Relaxed structures: Fm-3m MgO(100) on Pm-3m Na3OCl(100)

9 cells of MgO(100) on 4 of Na3OCl(100), with [01-1] along [010]; the film is strained by −0.1% and −0.1% in the plane and +0.3% along its normal. The learned potential PET-MAD placed the film on the substrate, for up to three pairs of terminations. DFT then relaxed up to 6 Å on each side of the interface, with the rest of the substrate held and the rest of the film rigid, and the same atoms of each slab alone.

The interface (20 Cl, 81 Mg, 60 Na and 101 O atoms), relaxed in r2SCAN+rVV10:
262
Lattice="8.8654 0 0 0 8.8654 0 0 0 53.76" pbc="T T F"
Na 2.217 2.217 7.212
Na 6.649 2.217 7.212
Na 2.217 6.65 7.212
Na 6.649 6.65 7.212
Cl 4.425 0.002 7.318
Cl 8.857 0.002 7.318
Cl 4.425 4.435 7.318
Cl 8.857 4.435 7.318
Na 2.204 0.002 9.409
Na 6.637 0.002 9.409
O 2.216 2.218 9.389
Na 4.432 2.222 9.404
O 6.648 2.218 9.389
Na 8.864 2.222 9.404
Na 2.204 4.434 9.409
Na 6.637 4.434 9.409
O 2.216 6.651 9.389
Na 4.432 6.655 9.404
O 6.648 6.651 9.389
Na 8.864 6.655 9.404
Cl 4.429 0.008 11.614
Cl 8.862 0.008 11.614
Na 2.211 2.21 11.609
Na 6.644 2.21 11.609
Cl 4.429 4.44 11.614
Cl 8.862 4.44 11.614
Na 2.211 6.643 11.609
Na 6.644 6.643 11.609
Na 2.216 0 13.822
Na 6.649 0 13.822
Na 0 2.216 13.822
O 2.216 2.216 13.822
Na 4.433 2.216 13.822
O 6.649 2.216 13.822
Na 2.216 4.433 13.822
Na 6.649 4.433 13.822
Na 0 6.649 13.822
O 2.216 6.649 13.822
Na 4.433 6.649 13.822
O 6.649 6.649 13.822
Cl 0 0 16.038
Cl 4.433 0 16.038
Na 2.216 2.216 16.038
Na 6.649 2.216 16.038
Cl 0 4.433 16.038
Cl 4.433 4.433 16.038
Na 2.216 6.649 16.038
Na 6.649 6.649 16.038
Na 2.216 0 18.255
Na 6.649 0 18.255
Na 0 2.216 18.255
O 2.216 2.216 18.255
Na 4.433 2.216 18.255
O 6.649 2.216 18.255
Na 2.216 4.433 18.255
Na 6.649 4.433 18.255
Na 0 6.649 18.255
O 2.216 6.649 18.255
Na 4.433 6.649 18.255
O 6.649 6.649 18.255
Cl 0 0 20.471
Cl 4.433 0 20.471
Na 2.216 2.216 20.471
Na 6.649 2.216 20.471
Cl 0 4.433 20.471
Cl 4.433 4.433 20.471
Na 2.216 6.649 20.471
Na 6.649 6.649 20.471
Na 2.216 0 22.688
Na 6.649 0 22.688
Na 0 2.216 22.688
O 2.216 2.216 22.688
Na 4.433 2.216 22.688
O 6.649 2.216 22.688
Na 2.216 4.433 22.688
Na 6.649 4.433 22.688
Na 0 6.649 22.688
O 2.216 6.649 22.688
Na 4.433 6.649 22.688
O 6.649 6.649 22.688
Cl 8.862 4.504 24.79
Cl 8.858 8.785 24.809
Na 2.073 2.217 24.891
Na 6.803 2.223 24.892
Na 2.205 6.644 24.919
Na 6.647 6.633 24.913
Cl 4.433 4.559 24.987
Cl 4.43 8.738 24.997
Na 8.858 6.611 26.854
O 2.189 2.211 27.045
O 6.689 2.214 27.05
Na 4.432 6.66 26.992
Na 4.442 2.188 27.1
Na 6.601 8.847 27.124
Na 2.314 4.432 27.175
Na 6.548 4.436 27.16
O 2.126 6.635 27.223
O 6.722 6.637 27.213
Na 2.286 8.845 27.17
Na 0.004 2.212 27.37
Mg 1.551 6.609 29.303
Mg 7.244 6.611 29.29
O 8.828 5.076 29.518
O 8.828 8.128 29.533
O 2.95 5.076 29.712
O 5.835 5.077 29.698
O 2.95 8.129 29.722
O 5.834 8.126 29.714
Mg 1.457 0.726 29.844
Mg 7.327 0.728 29.831
O 8.829 2.167 29.764
Mg 1.461 3.609 29.827
Mg 7.326 3.605 29.814
Mg 4.391 0.709 29.931
O 2.95 2.166 29.903
O 5.83 2.166 29.89
Mg 4.391 3.626 29.926
Mg 4.392 6.601 29.871
Mg 8.824 5.177 31.787
Mg 8.824 8.025 31.796
O 1.421 0.677 31.886
O 4.393 0.667 31.947
O 7.363 0.678 31.879
Mg 2.915 2.169 31.942
Mg 5.87 2.169 31.938
Mg 8.824 2.171 31.903
O 1.421 3.661 31.879
O 4.394 3.67 31.943
O 7.362 3.66 31.873
Mg 2.884 5.142 31.88
Mg 5.903 5.142 31.876
O 1.435 6.601 31.856
O 4.394 6.6 31.879
O 7.349 6.601 31.857
Mg 2.885 8.06 31.883
Mg 5.901 8.06 31.88
Mg 1.426 0.676 33.989
Mg 4.393 0.677 34.001
Mg 7.358 0.676 33.988
O 2.906 2.169 33.996
O 5.879 2.169 33.995
O 8.824 2.169 33.984
Mg 1.426 3.661 33.988
Mg 4.393 3.659 34
Mg 7.358 3.661 33.987
O 2.91 5.129 33.988
O 5.876 5.129 33.987
O 8.825 5.127 33.981
Mg 1.425 6.6 33.98
Mg 4.393 6.6 33.99
Mg 7.359 6.6 33.98
O 2.91 8.072 33.989
O 5.875 8.072 33.988
O 8.825 8.075 33.982
O 1.437 0.69 36.09
O 4.392 0.69 36.09
O 7.347 0.69 36.09
Mg 2.914 2.168 36.09
Mg 5.87 2.168 36.09
Mg 8.825 2.168 36.09
O 1.437 3.645 36.09
O 4.392 3.645 36.09
O 7.347 3.645 36.09
Mg 2.914 5.123 36.09
Mg 5.87 5.123 36.09
Mg 8.825 5.123 36.09
O 1.437 6.601 36.09
O 4.392 6.601 36.09
O 7.347 6.601 36.09
Mg 2.914 8.078 36.09
Mg 5.87 8.078 36.09
Mg 8.825 8.078 36.09
Mg 1.437 0.69 38.189
Mg 4.392 0.69 38.189
Mg 7.347 0.69 38.189
O 2.914 2.168 38.189
O 5.87 2.168 38.189
O 8.825 2.168 38.189
Mg 1.437 3.645 38.189
Mg 4.392 3.645 38.189
Mg 7.347 3.645 38.189
O 2.914 5.123 38.189
O 5.87 5.123 38.189
O 8.825 5.123 38.189
Mg 1.437 6.601 38.189
Mg 4.392 6.601 38.189
Mg 7.347 6.601 38.189
O 2.914 8.078 38.189
O 5.87 8.078 38.189
O 8.825 8.078 38.189
O 1.437 0.69 40.288
O 4.392 0.69 40.288
O 7.347 0.69 40.288
Mg 2.914 2.168 40.288
Mg 5.87 2.168 40.288
Mg 8.825 2.168 40.288
O 1.437 3.645 40.288
O 4.392 3.645 40.288
O 7.347 3.645 40.288
Mg 2.914 5.123 40.288
Mg 5.87 5.123 40.288
Mg 8.825 5.123 40.288
O 1.437 6.601 40.288
O 4.392 6.601 40.288
O 7.347 6.601 40.288
Mg 2.914 8.078 40.288
Mg 5.87 8.078 40.288
Mg 8.825 8.078 40.288
Mg 1.435 0.69 42.39
Mg 4.39 0.69 42.39
Mg 7.345 0.69 42.39
O 2.913 2.167 42.372
O 5.868 2.167 42.372
O 8.823 2.167 42.372
Mg 1.435 3.645 42.39
Mg 4.39 3.645 42.39
Mg 7.345 3.645 42.39
O 2.913 5.123 42.372
O 5.868 5.123 42.372
O 8.823 5.123 42.372
Mg 1.435 6.6 42.39
Mg 4.39 6.6 42.39
Mg 7.345 6.6 42.39
O 2.913 8.078 42.372
O 5.868 8.078 42.372
O 8.823 8.078 42.372
O 1.434 0.69 44.467
O 4.389 0.69 44.467
O 7.344 0.69 44.467
Mg 2.912 2.168 44.485
Mg 5.867 2.168 44.485
Mg 8.822 2.168 44.485
O 1.434 3.645 44.467
O 4.389 3.645 44.467
O 7.344 3.645 44.467
Mg 2.912 5.123 44.485
Mg 5.867 5.123 44.485
Mg 8.822 5.123 44.485
O 1.434 6.6 44.467
O 4.389 6.6 44.467
O 7.344 6.6 44.467
Mg 2.912 8.078 44.485
Mg 5.867 8.078 44.485
Mg 8.822 8.078 44.485
Mg 1.434 0.69 46.575
Mg 4.389 0.69 46.575
Mg 7.345 0.69 46.575
O 2.912 2.168 46.591
O 5.867 2.168 46.591
O 8.823 2.168 46.591
Mg 1.434 3.645 46.575
Mg 4.389 3.645 46.575
Mg 7.345 3.645 46.575
O 2.912 5.123 46.591
O 5.867 5.123 46.591
O 8.823 5.123 46.591
Mg 1.434 6.6 46.575
Mg 4.389 6.6 46.575
Mg 7.345 6.6 46.575
O 2.912 8.078 46.591
O 5.867 8.078 46.591
O 8.823 8.078 46.591

The strained slab of Fm-3m MgO(100) alone (81 Mg and 81 O atoms), relaxed in r2SCAN+rVV10:
162
Lattice="8.8654 0 0 0 8.8654 0 0 0 30.24" pbc="T T F"
Mg 1.436 0.687 6.73
Mg 4.391 0.687 6.73
Mg 7.346 0.687 6.73
O 2.913 2.165 6.69
O 5.868 2.165 6.69
O 8.824 2.165 6.69
Mg 1.436 3.642 6.73
Mg 4.391 3.642 6.73
Mg 7.346 3.642 6.73
O 2.913 5.12 6.69
O 5.868 5.12 6.69
O 8.824 5.12 6.69
Mg 1.436 6.597 6.73
Mg 4.391 6.597 6.73
Mg 7.346 6.597 6.73
O 2.913 8.075 6.69
O 5.868 8.075 6.69
O 8.824 8.075 6.69
O 1.436 0.687 8.819
O 4.391 0.687 8.819
O 7.346 0.687 8.819
Mg 2.913 2.165 8.812
Mg 5.869 2.165 8.812
Mg 8.824 2.165 8.812
O 1.436 3.642 8.819
O 4.391 3.642 8.819
O 7.346 3.642 8.819
Mg 2.913 5.12 8.812
Mg 5.869 5.12 8.812
Mg 8.824 5.12 8.812
O 1.436 6.597 8.819
O 4.391 6.597 8.819
O 7.346 6.597 8.819
Mg 2.913 8.075 8.812
Mg 5.869 8.075 8.812
Mg 8.824 8.075 8.812
Mg 1.436 0.687 10.919
Mg 4.391 0.687 10.919
Mg 7.346 0.687 10.919
O 2.913 2.165 10.919
O 5.869 2.165 10.919
O 8.824 2.165 10.919
Mg 1.436 3.642 10.919
Mg 4.391 3.642 10.919
Mg 7.346 3.642 10.919
O 2.913 5.12 10.919
O 5.869 5.12 10.919
O 8.824 5.12 10.919
Mg 1.436 6.597 10.919
Mg 4.391 6.597 10.919
Mg 7.346 6.597 10.919
O 2.913 8.075 10.919
O 5.869 8.075 10.919
O 8.824 8.075 10.919
O 1.436 0.687 13.021
O 4.391 0.687 13.021
O 7.346 0.687 13.021
Mg 2.914 2.165 13.021
Mg 5.869 2.165 13.021
Mg 8.824 2.165 13.021
O 1.436 3.642 13.021
O 4.391 3.642 13.021
O 7.346 3.642 13.021
Mg 2.914 5.12 13.021
Mg 5.869 5.12 13.021
Mg 8.824 5.12 13.021
O 1.436 6.597 13.021
O 4.391 6.597 13.021
O 7.346 6.597 13.021
Mg 2.914 8.075 13.021
Mg 5.869 8.075 13.021
Mg 8.824 8.075 13.021
Mg 1.436 0.687 15.12
Mg 4.391 0.687 15.12
Mg 7.346 0.687 15.12
O 2.914 2.165 15.12
O 5.869 2.165 15.12
O 8.824 2.165 15.12
Mg 1.436 3.642 15.12
Mg 4.391 3.642 15.12
Mg 7.346 3.642 15.12
O 2.914 5.12 15.12
O 5.869 5.12 15.12
O 8.824 5.12 15.12
Mg 1.436 6.597 15.12
Mg 4.391 6.597 15.12
Mg 7.346 6.597 15.12
O 2.914 8.075 15.12
O 5.869 8.075 15.12
O 8.824 8.075 15.12
O 1.436 0.687 17.219
O 4.391 0.687 17.219
O 7.346 0.687 17.219
Mg 2.914 2.165 17.219
Mg 5.869 2.165 17.219
Mg 8.824 2.165 17.219
O 1.436 3.642 17.219
O 4.391 3.642 17.219
O 7.346 3.642 17.219
Mg 2.914 5.12 17.219
Mg 5.869 5.12 17.219
Mg 8.824 5.12 17.219
O 1.436 6.597 17.219
O 4.391 6.597 17.219
O 7.346 6.597 17.219
Mg 2.914 8.075 17.219
Mg 5.869 8.075 17.219
Mg 8.824 8.075 17.219
Mg 1.434 0.687 19.321
Mg 4.389 0.687 19.321
Mg 7.344 0.687 19.321
O 2.912 2.164 19.303
O 5.867 2.164 19.303
O 8.822 2.164 19.303
Mg 1.434 3.642 19.321
Mg 4.389 3.642 19.321
Mg 7.344 3.642 19.321
O 2.912 5.119 19.303
O 5.867 5.119 19.303
O 8.822 5.119 19.303
Mg 1.434 6.597 19.321
Mg 4.389 6.597 19.321
Mg 7.344 6.597 19.321
O 2.912 8.075 19.303
O 5.867 8.075 19.303
O 8.822 8.075 19.303
O 1.433 0.687 21.398
O 4.388 0.687 21.398
O 7.344 0.687 21.398
Mg 2.911 2.164 21.416
Mg 5.866 2.164 21.416
Mg 8.822 2.164 21.416
O 1.433 3.642 21.398
O 4.388 3.642 21.398
O 7.344 3.642 21.398
Mg 2.911 5.12 21.416
Mg 5.866 5.12 21.416
Mg 8.822 5.12 21.416
O 1.433 6.597 21.398
O 4.388 6.597 21.398
O 7.344 6.597 21.398
Mg 2.911 8.075 21.416
Mg 5.866 8.075 21.416
Mg 8.822 8.075 21.416
Mg 1.433 0.687 23.506
Mg 4.389 0.687 23.506
Mg 7.344 0.687 23.506
O 2.912 2.164 23.522
O 5.867 2.164 23.522
O 8.822 2.164 23.522
Mg 1.433 3.642 23.506
Mg 4.389 3.642 23.506
Mg 7.344 3.642 23.506
O 2.912 5.12 23.522
O 5.867 5.12 23.522
O 8.822 5.12 23.522
Mg 1.433 6.597 23.506
Mg 4.389 6.597 23.506
Mg 7.344 6.597 23.506
O 2.912 8.075 23.522
O 5.867 8.075 23.522
O 8.822 8.075 23.522

The interface (20 Cl, 81 Mg, 60 Na and 101 O atoms), relaxed in r2SCAN+rVV10:
262
Lattice="8.8654 0 0 0 8.8654 0 0 0 53.76" pbc="T T F"
Na 2.219 0 7.189
Na 6.651 0 7.189
Na 0.001 2.216 7.191
O 2.213 2.216 7.227
Na 4.433 2.216 7.191
O 6.645 2.216 7.227
Na 2.219 4.433 7.189
Na 6.651 4.433 7.189
Na 0.001 6.649 7.191
O 2.213 6.649 7.227
Na 4.433 6.649 7.191
O 6.645 6.649 7.227
Cl 4.425 0.006 9.389
Cl 8.858 0.006 9.389
Na 2.211 2.211 9.439
Na 6.644 2.211 9.439
Cl 4.425 4.439 9.389
Cl 8.858 4.439 9.389
Na 2.211 6.644 9.439
Na 6.644 6.644 9.439
Na 2.216 0 11.658
Na 6.649 0 11.658
Na 0 2.216 11.658
O 2.216 2.216 11.658
Na 4.433 2.216 11.658
O 6.649 2.216 11.658
Na 2.216 4.433 11.658
Na 6.649 4.433 11.658
Na 0 6.649 11.658
O 2.216 6.649 11.658
Na 4.433 6.649 11.658
O 6.649 6.649 11.658
Cl 0 0 13.874
Cl 4.433 0 13.874
Na 2.216 2.216 13.874
Na 6.649 2.216 13.874
Cl 0 4.433 13.874
Cl 4.433 4.433 13.874
Na 2.216 6.649 13.874
Na 6.649 6.649 13.874
Na 2.216 0 16.09
Na 6.649 0 16.09
Na 0 2.216 16.09
O 2.216 2.216 16.09
Na 4.433 2.216 16.09
O 6.649 2.216 16.09
Na 2.216 4.433 16.09
Na 6.649 4.433 16.09
Na 0 6.649 16.09
O 2.216 6.649 16.09
Na 4.433 6.649 16.09
O 6.649 6.649 16.09
Cl 0 0 18.307
Cl 4.433 0 18.307
Na 2.216 2.216 18.307
Na 6.649 2.216 18.307
Cl 0 4.433 18.307
Cl 4.433 4.433 18.307
Na 2.216 6.649 18.307
Na 6.649 6.649 18.307
Na 2.216 0 20.523
Na 6.649 0 20.523
Na 0 2.216 20.523
O 2.216 2.216 20.523
Na 4.433 2.216 20.523
O 6.649 2.216 20.523
Na 2.216 4.433 20.523
Na 6.649 4.433 20.523
Na 0 6.649 20.523
O 2.216 6.649 20.523
Na 4.433 6.649 20.523
O 6.649 6.649 20.523
Na 2.323 2.109 22.716
Na 6.576 2.082 22.741
Cl 4.447 4.453 22.7
Cl 8.83 4.459 22.72
Na 2.342 6.718 22.741
Cl 4.453 8.842 22.689
Cl 8.838 8.842 22.708
Na 6.55 6.744 22.758
Na 0.01 2.197 24.747
Na 6.578 4.413 24.708
Na 0.008 6.663 24.704
Na 2.258 4.412 24.751
O 2.212 2.211 24.89
O 6.657 2.217 24.968
O 2.205 6.63 24.967
O 6.665 6.621 25.032
Na 4.43 2.196 25.091
Na 2.195 8.858 25.086
Na 4.43 6.696 25.187
Na 6.62 8.857 25.183
Cl 0.106 4.319 26.935
Cl 4.262 0.146 26.976
Cl 0.054 0.177 27
Cl 4.256 4.366 26.992
Na 2.119 2.301 27.11
Na 7 2.341 27.157
Na 2.084 6.295 27.156
Na 7.032 6.252 27.177
O 1.848 2.561 29.619
Mg 0.338 4.071 29.642
Mg 0.336 1.052 29.71
O 7.694 2.565 29.674
Mg 3.356 4.073 29.715
O 1.845 5.58 29.677
O 7.697 5.577 29.724
Mg 3.347 1.06 29.794
O 4.802 2.564 29.819
O 1.845 8.471 29.819
Mg 6.235 1.065 29.9
Mg 6.229 4.07 29.854
O 4.801 5.569 29.873
Mg 0.339 7.044 29.854
Mg 3.343 7.038 29.903
O 4.799 8.474 29.946
O 7.704 8.471 29.872
Mg 6.233 7.04 29.968
Mg 1.826 2.582 31.844
O 0.352 4.056 31.832
O 0.353 1.117 31.879
O 3.294 1.114 31.919
Mg 4.772 2.581 31.909
Mg 7.753 2.58 31.88
O 3.291 4.054 31.88
O 6.275 4.054 31.916
Mg 1.828 5.521 31.881
Mg 4.774 5.526 31.941
Mg 7.748 5.526 31.911
O 0.354 6.998 31.916
Mg 1.827 8.502 31.909
Mg 7.747 8.499 31.94
O 6.271 1.116 31.952
O 3.292 7.003 31.953
O 6.271 7.002 31.984
Mg 4.776 8.498 31.974
Mg 0.356 1.11 34.012
Mg 3.297 1.111 34.017
Mg 6.267 1.111 34.025
O 1.823 2.584 34.005
O 4.78 2.584 34.017
O 7.749 2.584 34.011
Mg 0.356 4.052 34.01
Mg 3.297 4.051 34.012
Mg 6.267 4.052 34.018
O 1.823 5.525 34.011
O 4.78 5.525 34.025
O 7.749 5.525 34.018
Mg 0.356 7.007 34.018
Mg 3.297 7.007 34.025
Mg 6.267 7.006 34.032
O 1.823 8.493 34.017
O 4.78 8.493 34.034
O 7.748 8.493 34.025
O 0.352 1.101 36.122
O 3.307 1.101 36.122
O 6.262 1.101 36.122
Mg 1.829 2.578 36.122
Mg 4.785 2.578 36.122
Mg 7.74 2.578 36.122
O 0.352 4.056 36.122
O 3.307 4.056 36.122
O 6.262 4.056 36.122
Mg 1.829 5.533 36.122
Mg 4.785 5.533 36.122
Mg 7.74 5.533 36.122
O 0.352 7.011 36.122
O 3.307 7.011 36.122
O 6.262 7.011 36.122
Mg 1.829 8.488 36.122
Mg 4.785 8.488 36.122
Mg 7.74 8.488 36.122
Mg 0.352 1.101 38.221
Mg 3.307 1.101 38.221
Mg 6.262 1.101 38.221
O 1.829 2.578 38.221
O 4.785 2.578 38.221
O 7.74 2.578 38.221
Mg 0.352 4.056 38.221
Mg 3.307 4.056 38.221
Mg 6.262 4.056 38.221
O 1.829 5.533 38.221
O 4.785 5.533 38.221
O 7.74 5.533 38.221
Mg 0.352 7.011 38.221
Mg 3.307 7.011 38.221
Mg 6.262 7.011 38.221
O 1.829 8.488 38.221
O 4.785 8.488 38.221
O 7.74 8.488 38.221
O 0.352 1.101 40.32
O 3.307 1.101 40.32
O 6.262 1.101 40.32
Mg 1.829 2.578 40.32
Mg 4.785 2.578 40.32
Mg 7.74 2.578 40.32
O 0.352 4.056 40.32
O 3.307 4.056 40.32
O 6.262 4.056 40.32
Mg 1.829 5.533 40.32
Mg 4.785 5.533 40.32
Mg 7.74 5.533 40.32
O 0.352 7.011 40.32
O 3.307 7.011 40.32
O 6.262 7.011 40.32
Mg 1.829 8.488 40.32
Mg 4.785 8.488 40.32
Mg 7.74 8.488 40.32
Mg 0.35 1.1 42.421
Mg 3.305 1.1 42.421
Mg 6.26 1.1 42.421
O 1.828 2.578 42.404
O 4.783 2.578 42.404
O 7.738 2.578 42.404
Mg 0.35 4.055 42.421
Mg 3.305 4.055 42.421
Mg 6.26 4.055 42.421
O 1.828 5.533 42.404
O 4.783 5.533 42.404
O 7.738 5.533 42.404
Mg 0.35 7.01 42.421
Mg 3.305 7.01 42.421
Mg 6.26 7.01 42.421
O 1.828 8.488 42.404
O 4.783 8.488 42.404
O 7.738 8.488 42.404
O 0.349 1.1 44.498
O 3.304 1.1 44.498
O 6.259 1.1 44.498
Mg 1.827 2.578 44.517
Mg 4.782 2.578 44.517
Mg 7.737 2.578 44.517
O 0.349 4.055 44.498
O 3.304 4.055 44.498
O 6.259 4.055 44.498
Mg 1.827 5.533 44.517
Mg 4.782 5.533 44.517
Mg 7.737 5.533 44.517
O 0.349 7.01 44.498
O 3.304 7.01 44.498
O 6.259 7.01 44.498
Mg 1.827 8.488 44.517
Mg 4.782 8.488 44.517
Mg 7.737 8.488 44.517
Mg 0.349 1.1 46.606
Mg 3.304 1.1 46.606
Mg 6.26 1.1 46.606
O 1.827 2.578 46.622
O 4.782 2.578 46.622
O 7.738 2.578 46.622
Mg 0.349 4.055 46.606
Mg 3.304 4.055 46.606
Mg 6.26 4.055 46.606
O 1.827 5.533 46.622
O 4.782 5.533 46.622
O 7.738 5.533 46.622
Mg 0.349 7.011 46.606
Mg 3.304 7.011 46.606
Mg 6.26 7.011 46.606
O 1.827 8.488 46.622
O 4.782 8.488 46.622
O 7.738 8.488 46.622
